Relaxed crystal structures

Mn3Fe4V6O24 (P-1), relaxed in r2SCAN+U:
{"group": "P-1", "cell": {"a": 6.695, "b": 8.166, "c": 9.799, "alpha": 105.54, "beta": 106.14, "gamma": 102.47}, "sites": [["Mn", "1a", 0, 0, 0], ["Mn", "2i", 0.2856, 0.8049, 0.2942], ["Fe", "2i", 0.0461, 0.7102, 0.519], ["Fe", "2i", 0.3793, 0.455, 0.1083], ["V", "2i", 0.1026, 0.592, 0.8332], ["V", "2i", 0.2206, 0.1558, 0.7708], ["V", "2i", 0.3966, 0.2337, 0.3694], ["O", "2i", 0.0119, 0.2116, 0.6606], ["O", "2i", 0.0699, 0.5509, 0.6428], ["O", "2i", 0.1303, 0.5319, 0.1523], ["O", "2i", 0.13, 0.8023, 0.9161], ["O", "2i", 0.1824, 0.9395, 0.6906], ["O", "2i", 0.2168, 0.2038, 0.9558], ["O", "2i", 0.2366, 0.2873, 0.4684], ["O", "2i", 0.2559, 0.0246, 0.2341], ["O", "2i", 0.3317, 0.5356, 0.9226], ["O", "2i", 0.3561, 0.7624, 0.5043], ["O", "2i", 0.441, 0.3761, 0.2754], ["O", "2i", 0.4687, 0.2703, 0.7716]]}

Ni2Mn3O8 (C2/m), relaxed in r2SCANh:
{"group": "C2/m", "cell": {"a": 9.345, "b": 5.655, "c": 4.839, "beta": 96.3}, "sites": [["Ni", "4i", 0.2891, 0, 0.9457], ["Mn", "2a", 0, 0, 0], ["Mn", "4h", 0, 0.2567, 0.5], ["O", "4i", 0.1036, 0, 0.3486], ["O", "4i", 0.3921, 0, 0.6198], ["O", "8j", 0.117, 0.2291, 0.8488]]}

GdMnGe2O7 (Cmme), relaxed in r2SCAN+U:
{"group": "Cmme", "cell": {"a": 7.867, "b": 13.531, "c": 4.751}, "sites": [["Gd", "4a", 0.25, 0, 0], ["Mn", "4e", 0.25, 0.25, 0], ["Ge", "8m", 0, 0.137, 0.4802], ["O", "4g", 0, 0.25, 0.685], ["O", "8m", 0, 0.0468, 0.7391], ["O", "16o", 0.1726, 0.1459, 0.2421]]}

MnGa2O4 (Fd-3m), relaxed in r2SCAN+U:
{"group": "Fd-3m", "origin": 2, "cell": {"a": 8.454}, "sites": [["Mn", "8a", 0.125, 0.125, 0.125], ["Ga", "16d", 0.5, 0.5, 0.5], ["O", "32e", 0.2642, 0.2642, 0.2642]]}

Mg2Mn3O8 (C2/m), relaxed in r2SCAN+U:
{"group": "C2/m", "cell": {"a": 10.092, "b": 5.678, "c": 4.829, "beta": 107.95}, "sites": [["Mg", "4i", 0.279, 0, 0.8577], ["Mn", "2a", 0, 0, 0], ["Mn", "4h", 0, 0.2604, 0.5], ["O", "4i", 0.1036, 0, 0.4016], ["O", "4i", 0.3932, 0, 0.5776], ["O", "8j", 0.1133, 0.2268, 0.8921]]}

Ni2Mn3O8 (R-3m), relaxed in r2SCAN+U:
{"group": "R-3m", "cell": {"a": 5.641, "c": 14.309}, "sites": [["Ni", "6c", 0, 0, 0.3593], ["Mn", "9d", 0.5, 0, 0.5], ["O", "6c", 0, 0, 0.099], ["O", "18h", 0.1548, 0.8452, 0.241]]}
